Cs2Nb2TeSSe4 (P1)

Cs2Nb2TeSSe4 was derived from CsVSSe2 (P-1; itself a constructed crystal) by replacing 50% of the S by Te in an ordered pattern, then replacing V by Nb.

Method
The geometry is from PBEsol (our DFT code, 420 eV cutoff). Values from the machine-learned potential PET-MAD-S 1.6 and r2SCAN (our DFT code) follow a separate relaxation.

Computing times, on virtual CPUs of a shared AMD EPYC server
Method | k-points | One run
PBEsol (our DFT code) | 6×6×5 | 4.2 min on 1 CPU
r2SCAN-L (VASP) | 6×6×5 | not given
r2SCAN (our DFT code) | 6×6×5 | 1.9 min on 2 CPUs
HSE06 (our DFT code) | 6×6×5 | 2 min on 12 CPUs
PET-MAD-S 1.6 | n/a | 1.2 s on 1 CPU
One run is the wall time to compute the 10-atom cell from scratch, at fixed geometry with those k-points, plus any analysis of its bands, orbitals and charges, which differs between methods.

The formation energy's elemental references include the S8 molecule. The density of states is a broadened average over interpolated bands, and can be 20% or more from the value at the Fermi level itself.

Structure
The crystal is triclinic (P1). Its primitive cell in JSON:
{"lattice_angstrom": [[6.2141, 0.079, 0.6833], [-2.1901, 7.1079, -0.5339], [-0.7466, -4.0374, 7.4174]], "species": ["Te", "S", "Nb", "Nb", "Se", "Se", "Se", "Se", "Cs", "Cs"], "fractional": [[0.1369, 0.3052, 0.7445], [0.8563, 0.7357, 0.2914], [0.2139, 0.9429, 0.4949], [0.7579, 0.0432, 0.485], [0.1656, 0.6556, 0.5789], [0.8272, 0.3298, 0.395], [0.4075, 0.8839, 0.2296], [0.5629, 0.0842, 0.7483], [0.3428, 0.3253, 0.1724], [0.7289, 0.6942, 0.86]]}

Properties
Method | Formation energy (eV/atom) | Volume per atom (Å³) | Bulk modulus (GPa) | Density of states at E_F (states/eV per atom)
PBEsol | −0.880 | 32.52 | n/a | 0.29
PET-MAD-S 1.6 | −1.072 | 34.12 | 17 | n/a
r2SCAN | −1.057 | 34.97 | 15 | n/a

It has no band gap in PBEsol, and the states at the Fermi level are mainly Nb d.

Stability
At 0 K, PBEsol finds no imaginary vibration at the zone centre.